Relaxed structures from a DFT study of a free-standing 1.82 nm thick (111) film of Mo (Im-3m); 20 atomic layers

They can include metastable forms, forms that only their symmetry keeps from distorting, and reference structures, such as a clean host or a free molecule. Many lattices were held, and may come from another functional.

A film (20 Mo atoms), relaxed in PBEsol:
20
Lattice="4.4605 0 0 2.2303 3.8629 0 0 0 32.3" pbc="T T F"
Mo 2.23 1.288 7.896
Mo 0 0 8.613
Mo 4.461 2.575 9.295
Mo 2.23 1.288 10.321
Mo 0 0 11.188
Mo 4.461 2.575 12.115
Mo 2.23 1.288 13.012
Mo 0 0 13.924
Mo 4.461 2.575 14.81
Mo 2.23 1.288 15.711
Mo 0 0 16.589
Mo 4.461 2.575 17.49
Mo 2.23 1.288 18.376
Mo 0 0 19.288
Mo 4.461 2.575 20.185
Mo 2.23 1.288 21.112
Mo 0 0 21.979
Mo 4.461 2.575 23.005
Mo 2.23 1.288 23.687
Mo 0 0 24.404

A film (20 Mo atoms), relaxed in r2SCAN:
20
Lattice="4.4605 0 0 2.2303 3.8629 0 0 0 32.3" pbc="T T F"
Mo 2.23 1.288 7.763
Mo 0 0 8.49
Mo 4.461 2.575 9.192
Mo 2.23 1.288 10.217
Mo 0 0 11.103
Mo 4.461 2.575 12.055
Mo 2.23 1.288 12.961
Mo 0 0 13.888
Mo 4.461 2.575 14.791
Mo 2.23 1.288 15.705
Mo 0 0 16.595
Mo 4.461 2.575 17.509
Mo 2.23 1.288 18.412
Mo 0 0 19.339
Mo 4.461 2.575 20.245
Mo 2.23 1.288 21.197
Mo 0 0 22.083
Mo 4.461 2.575 23.108
Mo 2.23 1.288 23.81
Mo 0 0 24.537
